Relaxed structures from a DFT study of Cl substituting for Si at the (113) twin boundary in C54 TiSi2

They can include metastable forms and reference structures, such as a clean host or a free molecule. Learned potentials proposed many of the starting structures, and made any amorphous part.

A periodic cell (1 Cl, 95 Si and 48 Ti atoms), relaxed in r2SCAN with the first 20 atoms held:
144
Lattice="9.5151 0 0 3.6002 7.5218 0 0 0 28.5201" pbc="T T T"
Si 4.846 6.03 0.62
Si 9.604 6.03 0.62
Si 2.332 2.714 0.798
Si 7.089 2.714 0.798
Si 7.17 7.119 0.988
Si 11.927 7.119 0.988
Ti 4.736 3.611 1.325
Ti 9.494 3.611 1.325
Ti 1.089 0.76 1.959
Ti 5.847 0.76 1.959
Si 5.851 3.106 26.731
Si 10.609 3.106 26.731
Si 4.641 5.986 26.879
Si 9.398 5.986 26.879
Ti 3.598 1.864 27.319
Ti 8.355 1.864 27.319
Si 1.187 0.91 28.019
Si 5.945 0.91 28.019
Ti 2.397 4.916 28.019
Ti 7.155 4.916 28.019
Si 2.347 4.865 2.128
Si 7.105 4.866 2.126
Si 8.282 1.886 2.75
Si 3.522 1.888 2.755
Si 4.788 5.92 3.008
Si 9.549 5.921 3.008
Si 5.933 3.063 3.497
Si 10.69 3.062 3.501
Ti 7.137 7.047 3.658
Ti 11.895 7.046 3.66
Ti 3.535 4.146 4.29
Ti 8.293 4.15 4.286
Si 1.128 0.706 4.486
Si 5.88 0.709 4.483
Si 5.933 5.302 5.102
Si 10.689 5.301 5.108
Si 8.326 1.802 5.246
Si 3.579 1.797 5.257
Si 3.603 6.401 5.818
Si 8.359 6.413 5.813
Ti 5.934 2.939 6.03
Ti 10.698 2.934 6.037
Ti 2.355 0.033 6.612
Ti 7.11 0.032 6.602
Si 3.531 4.087 6.829
Si 8.298 4.096 6.815
Si 4.709 1.185 7.409
Si 9.472 1.163 7.365
Si 5.973 5.194 7.582
Si 10.742 5.2 7.595
Si 7.167 2.29 8.137
Si 2.408 2.279 8.178
Ti 8.329 6.354 8.348
Ti 3.577 6.337 8.357
Ti 4.767 3.42 8.95
Ti 9.526 3.421 8.94
Si 10.665 7.514 9.139
Si 5.944 7.485 9.156
Si 7.132 4.581 9.724
Si 9.493 1.059 9.834
Si 2.363 4.555 9.776
Si 4.776 1.065 9.958
Si 9.569 5.695 10.408
Si 4.815 5.674 10.465
Ti 2.43 2.22 10.74
Ti 7.128 2.238 10.669
Ti 7.134 6.846 11.32
Ti 11.915 6.798 11.279
Si 9.495 3.349 11.499
Si 4.815 3.381 11.501
Si 1.079 0.425 11.92
Si 5.894 0.489 12.101
Si 7.229 4.463 12.202
Si 2.566 4.375 12.417
Si 8.427 1.476 12.601
Ti 9.651 5.523 12.849
Ti 4.821 5.585 12.978
Si 3.679 2.179 13.273
Ti 10.651 2.612 13.732
Si 11.975 6.58 13.737
Si 2.562 0.153 13.767
Ti 6.128 2.699 13.766
Cl 8.389 6.164 14.533
Si 8.393 1.568 14.87
Si 10.872 4.787 15.037
Si 5.926 4.834 15.102
Si 1.065 0.451 15.478
Si 6.099 0.698 15.466
Ti 3.643 3.749 15.549
Ti 8.416 4 15.665
Ti 11.984 6.789 16.227
Ti 7.163 6.784 16.332
Si 1.352 2.66 16.411
Si 5.998 2.801 16.486
Si 4.768 5.6 17.055
Si 9.718 5.603 17.147
Si 3.592 1.654 17.191
Si 8.329 1.602 17.314
Si 2.454 4.473 17.78
Si 7.202 4.517 17.829
Ti 1.232 0.455 17.992
Ti 5.982 0.478 17.989
Ti 4.819 3.379 18.637
Ti 9.604 3.369 18.581
Si 7.233 6.845 18.832
Si 11.999 6.81 18.783
Si 2.483 2.209 19.365
Si 7.191 2.218 19.419
Si 4.795 5.719 19.574
Si 9.537 5.705 19.601
Si 9.525 1.111 20.13
Si 4.767 1.114 20.151
Ti 2.439 4.568 20.338
Ti 7.185 4.574 20.355
Ti 6.006 7.486 20.936
Ti 10.77 7.481 20.919
Si 9.594 3.412 21.134
Si 4.829 3.415 21.161
Si 3.651 6.329 21.712
Si 8.403 6.335 21.724
Si 2.382 2.321 21.895
Si 7.145 2.311 21.914
Si 5.957 5.222 22.468
Si 10.722 5.213 22.458
Ti 4.789 1.159 22.683
Ti 9.548 1.159 22.67
Ti 3.6 4.076 23.28
Ti 8.363 4.074 23.275
Si 2.434 0.005 23.466
Si 10.794 7.52 23.458
Si 6.004 2.911 24.086
Si 10.766 2.908 24.077
Si 3.578 6.438 24.222
Si 8.337 6.436 24.227
Si 3.553 1.806 24.795
Si 8.314 1.803 24.79
Ti 6.007 5.255 24.993
Ti 10.764 5.254 24.988
Ti 1.2 0.702 25.594
Ti 5.961 0.702 25.593
Si 3.616 4.061 25.841
Si 8.375 4.06 25.837
Si 7.154 7.061 26.386
Si 11.912 7.059 26.384

A periodic cell (96 Si and 48 Ti atoms), relaxed in r2SCAN with the first 20 atoms held:
144
Lattice="9.5151 0 0 3.6002 7.5218 0 0 0 28.5201" pbc="T T T"
Si 4.846 6.03 0.62
Si 9.604 6.03 0.62
Si 2.332 2.714 0.798
Si 7.089 2.714 0.798
Si 7.17 7.119 0.988
Si 11.927 7.119 0.988
Ti 4.736 3.611 1.325
Ti 9.494 3.611 1.325
Ti 1.089 0.76 1.959
Ti 5.847 0.76 1.959
Si 5.851 3.106 26.731
Si 10.609 3.106 26.731
Si 4.641 5.986 26.879
Si 9.398 5.986 26.879
Ti 3.598 1.864 27.319
Ti 8.355 1.864 27.319
Si 1.187 0.91 28.019
Si 5.945 0.91 28.019
Ti 2.397 4.916 28.019
Ti 7.155 4.916 28.019
Si 2.351 4.864 2.133
Si 7.106 4.865 2.13
Si 3.523 1.89 2.762
Si 8.283 1.887 2.755
Si 4.793 5.919 3.011
Si 9.555 5.92 3.012
Si 5.935 3.063 3.503
Si 10.692 3.063 3.509
Ti 7.144 7.046 3.664
Ti 11.903 7.046 3.669
Ti 3.538 4.149 4.301
Ti 8.296 4.151 4.294
Si 1.137 0.706 4.495
Si 5.888 0.71 4.492
Si 5.939 5.303 5.105
Si 10.694 5.303 5.117
Si 3.59 1.796 5.269
Si 8.338 1.801 5.256
Si 3.611 6.406 5.836
Si 8.364 6.416 5.827
Ti 5.944 2.938 6.043
Ti 10.709 2.936 6.054
Ti 2.363 0.037 6.634
Ti 7.117 0.036 6.621
Si 3.539 4.09 6.843
Si 8.31 4.098 6.827
Si 4.718 1.186 7.433
Si 9.477 1.17 7.391
Si 5.974 5.201 7.583
Si 10.754 5.204 7.605
Si 2.42 2.28 8.205
Si 7.182 2.29 8.15
Ti 3.601 6.343 8.386
Ti 8.353 6.354 8.362
Ti 4.777 3.421 8.962
Ti 9.536 3.436 8.964
Si 5.974 7.482 9.195
Si 10.683 7.516 9.164
Si 7.126 4.585 9.689
Si 2.39 4.555 9.776
Si 9.546 1.067 9.863
Si 4.794 1.051 9.995
Si 4.818 5.68 10.516
Si 9.572 5.725 10.467
Ti 7.155 2.217 10.687
Ti 2.457 2.217 10.775
Ti 11.918 6.831 11.319
Ti 7.158 6.807 11.404
Si 4.894 3.398 11.472
Si 9.579 3.389 11.511
Si 1.115 0.414 11.987
Si 7.329 4.357 12.082
Si 5.867 0.523 12.205
Si 2.438 4.461 12.316
Si 8.486 1.523 12.632
Ti 9.639 5.604 12.959
Ti 4.842 5.581 13.054
Si 3.668 2.625 13.316
Ti 10.652 2.659 13.748
Si 2.738 0.446 13.768
Ti 6.14 2.794 13.755
Si 11.973 6.615 13.776
Si 7.391 5.812 13.871
Si 8.257 1.508 14.902
Si 10.772 4.841 15.07
Si 5.782 0.539 15.171
Si 5.906 4.776 15.295
Si 1.09 0.453 15.435
Ti 3.596 3.834 15.628
Ti 8.376 3.953 15.624
Ti 7.198 6.794 16.214
Ti 11.97 6.792 16.239
Si 6.006 2.63 16.423
Si 1.3 2.685 16.395
Si 9.571 5.661 17.032
Si 4.717 5.662 17.096
Si 3.547 1.661 17.153
Si 8.308 1.613 17.303
Si 2.397 4.485 17.795
Si 7.168 4.478 17.788
Ti 5.954 0.487 17.931
Ti 1.201 0.486 17.983
Ti 4.807 3.38 18.587
Ti 9.571 3.379 18.566
Si 7.199 6.843 18.748
Si 11.968 6.825 18.774
Si 2.469 2.221 19.347
Si 7.164 2.215 19.404
Si 9.519 5.727 19.541
Si 4.77 5.716 19.572
Si 4.745 1.107 20.108
Si 9.506 1.119 20.123
Ti 2.406 4.58 20.328
Ti 7.159 4.585 20.319
Ti 5.994 7.488 20.902
Ti 10.749 7.482 20.906
Si 4.806 3.414 21.127
Si 9.568 3.423 21.116
Si 3.63 6.336 21.701
Si 8.393 6.334 21.691
Si 2.36 2.324 21.877
Si 7.124 2.317 21.895
Si 5.944 5.218 22.447
Si 10.7 5.22 22.449
Ti 4.772 1.162 22.657
Ti 9.53 1.164 22.659
Ti 3.587 4.077 23.266
Ti 8.347 4.076 23.264
Si 2.421 0.006 23.444
Si 7.18 0.003 23.448
Si 5.99 2.909 24.073
Si 10.754 2.909 24.066
Si 3.567 6.442 24.212
Si 8.324 6.443 24.208
Si 3.543 1.805 24.784
Si 8.303 1.805 24.786
Ti 5.997 5.257 24.977
Ti 10.754 5.256 24.978
Ti 1.194 0.702 25.587
Ti 5.952 0.702 25.588
Si 3.612 4.062 25.832
Si 8.37 4.063 25.831
Si 7.151 7.059 26.374
Si 11.908 7.059 26.377

A slab (1 Cl, 95 Si and 48 Ti atoms), relaxed in r2SCAN with the first 20 atoms held:
144
Lattice="9.5151 0 0 3.6002 7.5218 0 0 0 40.75" pbc="T T F"
Si 5.832 3.123 18.405
Si 10.589 3.123 18.405
Si 4.633 6.003 18.535
Si 9.391 6.003 18.535
Ti 3.577 1.875 18.972
Ti 8.335 1.875 18.972
Si 1.158 0.936 19.682
Si 5.915 0.936 19.682
Ti 2.395 4.929 19.682
Ti 7.152 4.929 19.682
Si 4.847 6.037 20.796
Si 9.605 6.037 20.796
Si 2.337 2.722 20.983
Si 7.095 2.722 20.983
Si 7.171 7.128 21.169
Si 11.928 7.128 21.169
Ti 4.743 3.61 21.492
Ti 9.501 3.61 21.492
Ti 1.103 0.764 22.145
Ti 5.861 0.764 22.145
Si 3.623 1.437 6.5
Si 8.38 1.437 6.5
Si 5.987 4.774 6.723
Si 10.744 4.774 6.723
Si 1.207 0.369 7.07
Si 5.965 0.368 7.071
Ti 3.626 3.853 7.303
Ti 8.384 3.853 7.303
Si 5.995 2.652 7.944
Si 10.753 2.652 7.944
Ti 7.216 6.765 7.853
Ti 11.974 6.765 7.853
Si 4.798 5.711 8.592
Si 9.556 5.711 8.593
Si 3.583 1.589 8.893
Si 8.34 1.589 8.893
Si 2.405 4.487 9.41
Si 7.162 4.487 9.41
Ti 1.213 0.486 9.661
Ti 5.97 0.486 9.661
Ti 4.812 3.353 10.214
Ti 9.569 3.353 10.214
Si 7.217 6.82 10.403
Si 11.974 6.82 10.403
Si 2.438 2.23 11.026
Si 7.196 2.229 11.026
Si 4.761 5.723 11.156
Si 9.518 5.723 11.156
Si 4.736 1.112 11.779
Si 9.494 1.112 11.779
Ti 2.407 4.583 11.959
Ti 7.164 4.583 11.959
Ti 5.988 7.487 12.543
Ti 10.746 7.487 12.543
Si 4.803 3.428 12.766
Si 9.56 3.428 12.766
Si 3.641 6.334 13.337
Si 8.399 6.334 13.337
Si 2.361 2.324 13.533
Si 7.119 2.324 13.533
Si 5.946 5.223 14.09
Si 10.703 5.223 14.09
Ti 4.767 1.169 14.316
Ti 9.525 1.169 14.316
Ti 3.588 4.081 14.92
Ti 8.346 4.081 14.92
Si 2.418 0.014 15.095
Si 7.175 0.014 15.095
Si 5.989 2.917 15.717
Si 10.747 2.917 15.717
Si 3.559 6.45 15.858
Si 8.317 6.45 15.858
Si 3.535 1.816 16.439
Si 8.293 1.816 16.439
Ti 5.987 5.264 16.627
Ti 10.745 5.264 16.628
Ti 1.188 0.714 17.243
Ti 5.945 0.714 17.243
Si 3.605 4.074 17.487
Si 8.362 4.074 17.487
Si 7.144 7.067 18.028
Si 11.901 7.067 18.029
Si 2.358 4.872 22.316
Si 7.117 4.874 22.311
Si 3.53 1.903 22.949
Si 8.288 1.901 22.946
Si 4.796 5.929 23.193
Si 9.558 5.928 23.194
Si 5.937 3.078 23.687
Si 10.694 3.078 23.693
Ti 7.149 7.059 23.849
Ti 11.906 7.058 23.852
Ti 3.536 4.166 24.491
Ti 8.295 4.169 24.485
Si 1.138 0.72 24.681
Si 5.891 0.723 24.68
Si 5.939 5.324 25.292
Si 10.689 5.323 25.307
Si 3.593 1.812 25.461
Si 8.345 1.817 25.453
Si 3.606 6.431 26.025
Si 8.36 6.439 26.026
Ti 5.941 2.957 26.229
Ti 10.705 2.954 26.245
Ti 2.357 0.068 26.828
Ti 7.112 0.061 26.816
Si 3.525 4.114 27.03
Si 8.309 4.119 27.015
Si 4.703 1.218 27.64
Si 9.475 1.2 27.611
Si 5.956 5.241 27.764
Si 10.744 5.227 27.801
Si 7.175 2.309 28.347
Si 2.409 2.306 28.416
Ti 3.588 6.371 28.575
Ti 8.346 6.386 28.574
Ti 4.771 3.459 29.134
Ti 9.52 3.467 29.155
Si 7.081 0.004 29.368
Si 5.968 7.51 29.4
Si 7.112 4.614 29.844
Si 2.367 4.594 29.971
Si 9.569 1.095 30.127
Si 4.807 1.085 30.223
Si 4.783 5.706 30.707
Si 9.538 5.76 30.745
Ti 7.167 2.267 30.881
Ti 2.408 2.254 31.013
Ti 11.911 6.873 31.479
Si 4.869 3.388 31.619
Ti 7.117 6.893 31.62
Si 9.514 3.369 31.692
Si 7.316 4.467 32.205
Si 1.027 0.462 32.338
Si 6.05 0.506 32.437
Si 2.361 4.573 32.457
Si 8.402 1.546 33.088
Ti 4.739 5.558 33.193
Ti 9.511 5.6 33.302
Si 3.683 2.841 33.575
Ti 6.221 2.872 33.729
Ti 10.673 2.814 33.773
Si 7.037 5.628 34.139
Cl 10.085 4.417 35.428

A slab (96 Si and 48 Ti atoms), relaxed in r2SCAN with the first 20 atoms held:
144
Lattice="9.5151 0 0 3.6002 7.5218 0 0 0 40.75" pbc="T T F"
Si 5.832 3.123 18.405
Si 10.589 3.123 18.405
Si 4.633 6.003 18.535
Si 9.391 6.003 18.535
Ti 3.577 1.875 18.972
Ti 8.335 1.875 18.972
Si 1.158 0.936 19.682
Si 5.915 0.936 19.682
Ti 2.395 4.929 19.682
Ti 7.152 4.929 19.682
Si 4.847 6.037 20.796
Si 9.605 6.037 20.796
Si 2.337 2.722 20.983
Si 7.095 2.722 20.983
Si 7.171 7.128 21.169
Si 11.928 7.128 21.169
Ti 4.743 3.61 21.492
Ti 9.501 3.61 21.492
Ti 1.103 0.764 22.145
Ti 5.861 0.764 22.145
Si 3.628 1.441 6.501
Si 8.386 1.44 6.5
Si 5.996 4.777 6.723
Si 10.753 4.778 6.722
Si 1.215 0.371 7.07
Si 5.973 0.371 7.07
Ti 3.635 3.856 7.303
Ti 8.393 3.856 7.303
Si 6.003 2.655 7.943
Si 10.76 2.655 7.944
Ti 7.226 6.768 7.853
Ti 11.983 6.768 7.853
Si 4.807 5.714 8.592
Si 9.565 5.714 8.592
Si 3.591 1.592 8.893
Si 8.348 1.592 8.893
Si 2.413 4.489 9.41
Si 7.17 4.489 9.41
Ti 1.22 0.489 9.661
Ti 5.978 0.489 9.661
Ti 4.82 3.355 10.214
Ti 9.577 3.355 10.213
Si 7.223 6.823 10.403
Si 11.981 6.823 10.403
Si 2.445 2.232 11.026
Si 7.203 2.232 11.026
Si 4.767 5.725 11.156
Si 9.525 5.725 11.156
Si 4.743 1.114 11.779
Si 9.501 1.114 11.779
Ti 2.413 4.585 11.959
Ti 7.17 4.585 11.959
Ti 5.994 7.489 12.543
Ti 10.752 7.489 12.543
Si 4.808 3.43 12.765
Si 9.566 3.43 12.765
Si 3.647 6.336 13.337
Si 8.404 6.336 13.337
Si 2.366 2.326 13.533
Si 7.124 2.326 13.533
Si 5.951 5.224 14.09
Si 10.709 5.224 14.09
Ti 4.772 1.171 14.316
Ti 9.529 1.171 14.315
Ti 3.593 4.083 14.92
Ti 8.351 4.083 14.92
Si 2.421 0.015 15.095
Si 7.179 0.015 15.095
Si 5.993 2.919 15.717
Si 10.751 2.918 15.717
Si 3.562 6.451 15.858
Si 8.32 6.451 15.858
Si 3.538 1.816 16.439
Si 8.296 1.816 16.439
Ti 5.989 5.266 16.628
Ti 10.747 5.265 16.628
Ti 1.19 0.715 17.243
Ti 5.948 0.715 17.243
Si 3.606 4.074 17.487
Si 8.363 4.075 17.487
Si 7.145 7.067 18.029
Si 11.902 7.067 18.029
Si 2.36 4.872 22.317
Si 7.118 4.875 22.31
Si 8.289 1.901 22.945
Si 3.53 1.904 22.951
Si 4.798 5.93 23.195
Si 9.561 5.93 23.194
Si 5.938 3.08 23.684
Si 10.696 3.078 23.695
Ti 7.152 7.06 23.848
Ti 11.91 7.058 23.854
Ti 3.539 4.167 24.495
Ti 8.297 4.17 24.481
Si 1.143 0.719 24.685
Si 5.893 0.726 24.678
Si 5.942 5.327 25.294
Si 10.691 5.325 25.31
Si 3.594 1.812 25.462
Si 8.349 1.82 25.452
Si 3.61 6.432 26.032
Si 8.362 6.443 26.024
Ti 5.942 2.961 26.224
Ti 10.71 2.957 26.249
Ti 2.361 0.069 26.839
Ti 7.115 0.063 26.812
Si 3.53 4.111 27.037
Si 8.31 4.124 27.007
Si 4.706 1.222 27.641
Si 9.479 1.2 27.611
Si 5.962 5.238 27.771
Si 10.764 5.233 27.806
Si 7.183 2.316 28.327
Si 2.417 2.306 28.431
Ti 3.6 6.375 28.588
Ti 8.352 6.388 28.572
Ti 4.773 3.458 29.143
Ti 9.53 3.473 29.133
Si 7.096 0.018 29.359
Si 5.964 7.502 29.427
Si 7.119 4.614 29.846
Si 2.375 4.61 30.012
Si 9.579 1.105 30.13
Si 4.797 1.08 30.221
Si 4.786 5.676 30.724
Si 9.57 5.764 30.709
Ti 7.171 2.275 30.849
Ti 2.402 2.27 31.041
Ti 11.922 6.884 31.487
Si 4.868 3.345 31.625
Si 9.511 3.411 31.641
Ti 7.15 6.863 31.64
Si 7.269 4.432 32.245
Si 1.067 0.447 32.344
Si 6.068 0.541 32.428
Si 2.305 4.66 32.594
Si 8.397 1.664 32.954
Ti 4.783 5.535 33.206
Ti 9.491 5.635 33.22
Si 3.624 2.986 33.605
Ti 10.625 2.725 33.745
Ti 6.135 2.845 33.819
Si 7.048 5.588 34.272
Si 8.407 3.676 34.655

A slab (1 Cl, 95 Si and 48 Ti atoms), relaxed in r2SCAN with the first 20 atoms held:
144
Lattice="9.5151 0 0 3.6002 7.5218 0 0 0 40.75" pbc="T T F"
Si 5.832 3.123 18.405
Si 10.589 3.123 18.405
Si 4.633 6.003 18.535
Si 9.391 6.003 18.535
Ti 3.577 1.875 18.972
Ti 8.335 1.875 18.972
Si 1.158 0.936 19.682
Si 5.915 0.936 19.682
Ti 2.395 4.929 19.682
Ti 7.152 4.929 19.682
Si 4.847 6.037 20.796
Si 9.605 6.037 20.796
Si 2.337 2.722 20.983
Si 7.095 2.722 20.983
Si 7.171 7.128 21.169
Si 11.928 7.128 21.169
Ti 4.743 3.61 21.492
Ti 9.501 3.61 21.492
Ti 1.103 0.764 22.145
Ti 5.861 0.764 22.145
Cl 2.522 5.232 5.753
Si 3.782 1.423 6.505
Si 8.335 1.413 6.507
Si 6.109 4.674 6.889
Si 1.235 0.31 7.134
Si 5.994 0.282 7.106
Ti 3.631 3.835 7.299
Ti 8.464 3.782 7.363
Ti 11.979 6.689 7.767
Si 6.021 2.542 7.95
Ti 7.237 6.76 7.864
Si 1.247 2.563 8.045
Si 4.793 5.676 8.641
Si 9.603 5.715 8.601
Si 8.363 1.54 8.905
Si 3.569 1.58 8.896
Si 2.376 4.5 9.369
Si 7.19 4.523 9.413
Ti 1.228 0.461 9.689
Ti 5.968 0.493 9.695
Ti 4.827 3.345 10.209
Ti 9.548 3.361 10.205
Si 7.223 6.825 10.42
Si 11.985 6.816 10.386
Si 2.433 2.234 11.023
Si 7.205 2.228 11.04
Si 9.513 5.736 11.146
Si 4.76 5.718 11.166
Si 4.736 1.116 11.797
Si 9.493 1.109 11.779
Ti 2.399 4.584 11.934
Ti 7.16 4.584 11.958
Ti 10.744 7.488 12.543
Ti 5.983 7.487 12.551
Si 4.799 3.432 12.762
Si 9.561 3.43 12.763
Si 3.635 6.33 13.339
Si 8.399 6.332 13.344
Si 2.36 2.328 13.534
Si 7.118 2.325 13.538
Si 5.946 5.225 14.092
Si 10.703 5.223 14.085
Ti 4.766 1.17 14.32
Ti 9.525 1.169 14.313
Ti 3.588 4.081 14.918
Ti 8.348 4.082 14.921
Si 2.418 0.014 15.098
Si 7.175 0.011 15.095
Si 5.989 2.918 15.719
Si 10.747 2.918 15.716
Si 3.558 6.449 15.858
Si 8.315 6.449 15.861
Si 3.533 1.817 16.441
Si 8.292 1.816 16.438
Ti 5.986 5.264 16.629
Ti 10.744 5.264 16.627
Ti 1.186 0.714 17.243
Ti 5.944 0.715 17.243
Si 3.604 4.075 17.487
Si 8.362 4.074 17.488
Si 7.142 7.067 18.03
Si 11.899 7.066 18.029
Si 2.359 4.873 22.313
Si 7.116 4.873 22.314
Si 3.53 1.903 22.947
Si 8.288 1.903 22.947
Si 4.797 5.929 23.193
Si 9.555 5.929 23.192
Si 5.938 3.077 23.69
Si 10.695 3.077 23.69
Ti 7.149 7.059 23.85
Ti 11.906 7.059 23.85
Ti 3.537 4.167 24.488
Ti 8.294 4.167 24.488
Si 1.134 0.722 24.681
Si 5.892 0.722 24.682
Si 5.935 5.322 25.295
Si 10.693 5.322 25.295
Si 3.59 1.814 25.456
Si 8.347 1.814 25.456
Si 3.602 6.434 26.025
Si 8.359 6.434 26.025
Ti 5.944 2.955 26.239
Ti 10.702 2.955 26.239
Ti 2.353 0.064 26.827
Ti 7.11 0.064 26.827
Si 3.537 4.113 27.024
Si 8.295 4.113 27.023
Si 4.708 1.211 27.621
Si 9.466 1.211 27.62
Si 5.955 5.232 27.771
Si 10.713 5.233 27.771
Si 2.408 2.306 28.387
Si 7.166 2.306 28.387
Ti 3.583 6.381 28.567
Ti 8.341 6.381 28.566
Ti 4.76 3.463 29.156
Ti 9.518 3.463 29.155
Si 5.946 7.505 29.391
Si 10.703 7.505 29.391
Si 2.343 4.604 29.873
Si 7.1 4.604 29.873
Si 4.792 1.081 30.144
Si 9.55 1.081 30.144
Si 4.756 5.742 30.722
Si 9.513 5.742 30.722
Ti 2.425 2.243 30.959
Ti 7.182 2.244 30.959
Ti 7.084 6.908 31.613
Ti 11.841 6.909 31.613
Si 4.835 3.434 31.696
Si 9.592 3.434 31.695
Si 2.539 4.46 32.239
Si 7.297 4.46 32.239
Si 1.027 0.502 32.33
Si 5.784 0.502 32.33
Si 3.874 1.883 33.248
Si 8.631 1.881 33.247
Ti 4.718 5.644 33.245
Ti 9.475 5.644 33.244
Ti 1.469 2.779 33.713
Ti 6.228 2.779 33.714
Si 7.046 5.506 34.252
Si 11.803 5.504 34.253

A slab (1 Cl, 95 Si and 48 Ti atoms), relaxed in r2SCAN with the first 20 atoms held:
144
Lattice="9.5151 0 0 3.6002 7.5218 0 0 0 40.75" pbc="T T F"
Si 5.832 3.123 18.405
Si 10.589 3.123 18.405
Si 4.633 6.003 18.535
Si 9.391 6.003 18.535
Ti 3.577 1.875 18.972
Ti 8.335 1.875 18.972
Si 1.158 0.936 19.682
Si 5.915 0.936 19.682
Ti 2.395 4.929 19.682
Ti 7.152 4.929 19.682
Si 4.847 6.037 20.796
Si 9.605 6.037 20.796
Si 2.337 2.722 20.983
Si 7.095 2.722 20.983
Si 7.171 7.128 21.169
Si 11.928 7.128 21.169
Ti 4.743 3.61 21.492
Ti 9.501 3.61 21.492
Ti 1.103 0.764 22.145
Ti 5.861 0.764 22.145
Si 3.624 1.437 6.501
Si 8.382 1.437 6.501
Si 5.987 4.774 6.723
Si 10.744 4.774 6.723
Si 1.209 0.368 7.071
Si 5.966 0.368 7.071
Ti 3.626 3.853 7.303
Ti 8.383 3.853 7.303
Si 5.994 2.652 7.944
Si 10.752 2.652 7.944
Ti 7.217 6.765 7.853
Ti 11.975 6.765 7.853
Si 4.799 5.711 8.593
Si 9.556 5.711 8.593
Si 3.582 1.589 8.893
Si 8.34 1.589 8.893
Si 2.405 4.487 9.41
Si 7.162 4.487 9.41
Ti 1.212 0.486 9.661
Ti 5.97 0.486 9.661
Ti 4.812 3.352 10.214
Ti 9.569 3.352 10.214
Si 7.216 6.82 10.403
Si 11.974 6.82 10.403
Si 2.438 2.229 11.026
Si 7.196 2.229 11.026
Si 4.76 5.723 11.156
Si 9.518 5.723 11.156
Si 4.736 1.112 11.78
Si 9.494 1.112 11.779
Ti 2.407 4.583 11.959
Ti 7.164 4.583 11.959
Ti 5.988 7.487 12.543
Ti 10.746 7.487 12.543
Si 4.803 3.428 12.766
Si 9.56 3.428 12.766
Si 3.641 6.334 13.337
Si 8.399 6.334 13.338
Si 2.361 2.324 13.533
Si 7.119 2.324 13.533
Si 5.946 5.223 14.09
Si 10.703 5.223 14.09
Ti 4.768 1.169 14.316
Ti 9.525 1.169 14.316
Ti 3.588 4.081 14.92
Ti 8.346 4.081 14.92
Si 2.418 0.014 15.095
Si 7.175 0.014 15.095
Si 5.989 2.917 15.717
Si 10.747 2.917 15.717
Si 3.559 6.45 15.858
Si 8.317 6.45 15.858
Si 3.535 1.816 16.439
Si 8.293 1.816 16.439
Ti 5.987 5.264 16.628
Ti 10.745 5.264 16.627
Ti 1.188 0.714 17.243
Ti 5.945 0.714 17.243
Si 3.604 4.074 17.487
Si 8.362 4.074 17.487
Si 7.144 7.067 18.029
Si 11.901 7.067 18.028
Si 2.358 4.874 22.312
Si 7.118 4.873 22.315
Si 3.53 1.902 22.948
Si 8.287 1.904 22.948
Si 4.798 5.931 23.193
Si 9.554 5.928 23.193
Si 5.936 3.077 23.691
Si 10.694 3.077 23.689
Ti 11.906 7.059 23.848
Ti 7.149 7.059 23.851
Ti 3.536 4.169 24.486
Ti 8.294 4.167 24.492
Si 1.137 0.723 24.679
Si 5.893 0.721 24.682
Si 5.936 5.322 25.297
Si 10.695 5.323 25.296
Si 3.594 1.815 25.457
Si 8.35 1.813 25.458
Si 3.602 6.441 26.023
Si 8.359 6.436 26.03
Ti 5.947 2.955 26.24
Ti 10.703 2.956 26.235
Ti 2.354 0.07 26.823
Ti 7.111 0.066 26.825
Si 3.537 4.12 27.016
Si 8.299 4.112 27.03
Si 4.708 1.211 27.635
Si 9.462 1.217 27.63
Si 5.966 5.246 27.772
Si 10.722 5.237 27.773
Si 2.414 2.31 28.375
Si 7.173 2.292 28.39
Ti 3.596 6.389 28.569
Ti 8.356 6.38 28.579
Ti 4.77 3.472 29.129
Ti 9.529 3.466 29.159
Si 5.959 7.509 29.388
Si 10.712 7.504 29.392
Si 2.357 4.622 29.874
Si 7.147 4.576 29.85
Si 4.792 1.111 30.2
Si 9.555 1.097 30.195
Si 4.785 5.744 30.713
Si 9.529 5.724 30.742
Ti 2.384 2.261 30.912
Ti 7.163 2.25 30.965
Si 4.719 3.416 31.622
Ti 7.147 6.894 31.585
Ti 11.901 6.873 31.572
Si 9.57 3.42 31.688
Si 7.001 4.464 32.22
Si 2.504 4.451 32.258
Si 1.171 0.524 32.357
Si 5.935 0.508 32.352
Ti 4.772 5.67 33.243
Ti 9.49 5.638 33.257
Ti 1.463 2.788 33.749
Ti 5.701 2.777 33.743
Si 8.344 3.107 33.821
Si 11.85 5.672 34.179
Si 7.134 5.33 34.369
Cl 3.639 2.257 35.015
